Relaxed structures: Pm-3m NdZn(110) on Pbcn MgNb2O6(010)

4 cells of NdZn(110) on 1 of MgNb2O6(010), with [1-10] along [001]; the film is strained by −2.9% and −3.1% in the plane and +3.5% along its normal. The learned potential PET-MAD placed the film on the substrate, for up to three pairs of terminations. DFT then relaxed up to 6 Å on each side of the interface, with the rest of the substrate held and the rest of the film rigid, and the same atoms of each slab alone.

The interface (14 Mg, 28 Nb, 20 Nd, 84 O and 20 Zn atoms), relaxed in r2SCAN+rVV10:
166
Lattice="5.0143 0 0 0 14.1566 0 0 0 46.08" pbc="T T F"
O 0.018 1.332 6.86
O 2.479 12.821 6.862
O 2.7 3.507 7
O 4.681 5.862 7.027
O 2.834 8.294 7.022
O 4.818 10.651 7.002
Mg 1.251 7.076 7.531
Nb 1.281 2.305 7.669
Nb 1.22 11.848 7.676
Nb 3.724 4.78 8.089
Nb 3.792 9.37 8.087
Mg 3.756 14.154 8.102
O 2.195 1.081 8.636
O 0.283 3.611 8.617
O 2.144 5.727 8.612
O 0.36 8.429 8.61
O 2.223 10.541 8.619
O 0.307 13.076 8.642
O 4.62 1.171 9.829
O 4.645 5.752 9.789
O 2.875 8.401 9.785
O 2.895 12.981 9.825
O 2.84 3.604 9.887
O 4.681 10.553 9.888
Mg 1.252 0 10.164
Nb 1.215 4.846 10.296
Nb 1.291 9.312 10.295
Nb 3.757 2.258 10.981
Nb 3.764 11.9 10.98
Mg 3.76 7.078 11.099
O 0.381 3.473 11.375
O 2.065 5.968 11.418
O 0.443 8.188 11.417
O 2.128 10.684 11.373
O 2.158 1.335 11.463
O 0.349 12.822 11.465
O 4.654 1.344 12.65
O 2.867 12.812 12.65
O 4.572 5.958 12.695
O 2.949 8.199 12.695
O 2.911 3.456 12.752
O 4.611 10.701 12.752
Mg 1.254 7.078 12.988
Nb 1.264 2.256 13.098
Nb 1.244 11.901 13.098
Nb 3.771 4.822 13.844
Nb 3.751 9.334 13.844
Mg 3.761 0 13.955
O 2.065 1.121 14.248
O 0.403 3.622 14.19
O 2.104 10.534 14.19
O 0.442 13.036 14.248
O 2.147 5.734 14.293
O 0.36 8.423 14.293
O 4.572 1.121 15.537
O 4.654 5.734 15.492
O 2.867 8.423 15.492
O 2.949 13.036 15.537
O 2.911 3.622 15.594
O 4.611 10.534 15.594
Mg 1.254 0 15.83
Nb 1.264 4.822 15.941
Nb 1.244 9.334 15.941
Nb 3.771 2.256 16.686
Nb 3.751 11.901 16.686
Mg 3.761 7.078 16.797
O 0.403 3.456 17.033
O 2.104 10.701 17.033
O 2.147 1.344 17.135
O 2.065 5.958 17.09
O 0.442 8.199 17.09
O 0.36 12.812 17.135
O 4.654 1.344 18.334
O 2.867 12.812 18.334
O 2.911 3.456 18.436
O 4.572 5.958 18.379
O 2.949 8.199 18.379
O 4.611 10.701 18.436
Mg 1.254 7.078 18.672
Nb 1.264 2.256 18.783
Nb 1.244 11.901 18.783
Nb 3.771 4.822 19.528
Nb 3.751 9.334 19.528
Mg 3.761 0 19.639
O 2.065 1.121 19.932
O 0.403 3.622 19.875
O 2.104 10.534 19.875
O 0.442 13.036 19.932
O 2.147 5.734 19.977
O 0.36 8.423 19.977
O 4.566 1.128 21.215
O 4.649 5.727 21.194
O 2.872 8.429 21.194
O 2.956 13.028 21.215
O 2.9 3.61 21.284
O 4.622 10.546 21.284
Mg 1.254 0 21.499
Nb 1.264 4.811 21.623
Nb 1.244 9.345 21.623
Nb 3.761 2.238 22.382
Nb 3.761 11.919 22.382
Mg 3.761 7.078 22.536
O 0.384 3.445 22.708
O 2.124 10.711 22.707
O 2.132 1.317 22.812
O 2.069 5.941 22.785
O 0.44 8.216 22.787
O 0.377 12.838 22.811
O 4.624 1.282 24.016
O 2.899 12.873 24.017
O 2.882 3.42 24.16
O 4.584 6.015 24.203
O 2.94 8.142 24.202
O 4.641 10.735 24.16
Mg 1.255 7.079 24.323
Nb 1.251 2.258 24.416
Nb 1.258 11.896 24.415
Mg 3.762 0 25.292
Nb 3.691 4.847 25.251
Nb 3.833 9.308 25.252
O 0.283 3.541 25.446
O 2.226 10.614 25.447
O 1.994 1.233 25.779
O 2.092 5.744 25.761
O 0.416 8.413 25.77
O 0.511 12.925 25.772
Nd 1.209 3.533 27.593
Nd 1.255 7.066 27.571
Nd 1.302 10.592 27.593
Nd 1.256 14.145 27.72
Zn 3.813 1.747 28.245
Zn 3.855 5.211 28.154
Zn 3.669 8.921 28.154
Zn 3.714 12.382 28.246
Zn 1.231 5.285 30.203
Zn 1.281 8.845 30.204
Zn 1.24 1.773 30.288
Zn 1.272 12.355 30.286
Nd 3.752 3.507 30.642
Nd 3.763 7.066 30.578
Nd 3.775 10.62 30.644
Nd 3.764 14.143 30.689
Zn 3.764 1.756 33.17
Nd 1.257 3.526 33.17
Zn 3.764 5.295 33.17
Nd 1.257 7.065 33.17
Zn 3.764 8.835 33.17
Nd 1.257 10.604 33.17
Zn 3.764 12.374 33.17
Nd 1.257 14.143 33.17
Nd 3.763 3.52 35.778
Nd 3.763 7.059 35.778
Nd 3.763 10.598 35.778
Nd 3.763 14.137 35.778
Zn 1.255 1.758 36.337
Zn 1.255 5.297 36.337
Zn 1.255 8.836 36.337
Zn 1.255 12.375 36.337
Zn 3.757 1.76 38.344
Zn 3.757 5.299 38.344
Zn 3.757 8.838 38.344
Zn 3.757 12.377 38.344
Nd 1.25 3.532 38.906
Nd 1.25 7.071 38.906
Nd 1.25 10.61 38.906
Nd 1.25 14.149 38.906

The strained slab of Pm-3m NdZn(110) alone (20 Nd and 20 Zn atoms), relaxed in r2SCAN+rVV10:
40
Lattice="5.0143 0 0 0 14.1566 0 0 0 25.6" pbc="T T F"
Nd 1.258 3.524 7.482
Nd 1.258 7.064 7.482
Nd 1.258 10.602 7.482
Nd 1.258 14.142 7.482
Zn 3.765 1.755 7.726
Zn 3.765 5.294 7.728
Zn 3.765 8.833 7.726
Zn 3.765 12.372 7.728
Zn 1.259 1.756 9.984
Zn 1.259 5.295 9.984
Zn 1.259 8.834 9.984
Zn 1.259 12.373 9.984
Nd 3.766 3.525 10.25
Nd 3.766 7.067 10.25
Nd 3.766 10.602 10.25
Nd 3.766 14.145 10.25
Zn 3.765 1.755 12.784
Nd 1.258 3.525 12.784
Zn 3.765 5.294 12.784
Nd 1.258 7.064 12.784
Zn 3.765 8.834 12.784
Nd 1.258 10.603 12.784
Zn 3.765 12.373 12.784
Nd 1.258 14.142 12.784
Nd 3.764 3.518 15.391
Nd 3.764 7.058 15.391
Nd 3.764 10.597 15.391
Nd 3.764 14.136 15.391
Zn 1.256 1.757 15.95
Zn 1.256 5.296 15.95
Zn 1.256 8.835 15.95
Zn 1.256 12.374 15.95
Zn 3.758 1.759 17.957
Zn 3.758 5.298 17.957
Zn 3.758 8.837 17.957
Zn 3.758 12.376 17.957
Nd 1.251 3.531 18.52
Nd 1.251 7.07 18.52
Nd 1.251 10.609 18.52
Nd 1.251 14.148 18.52
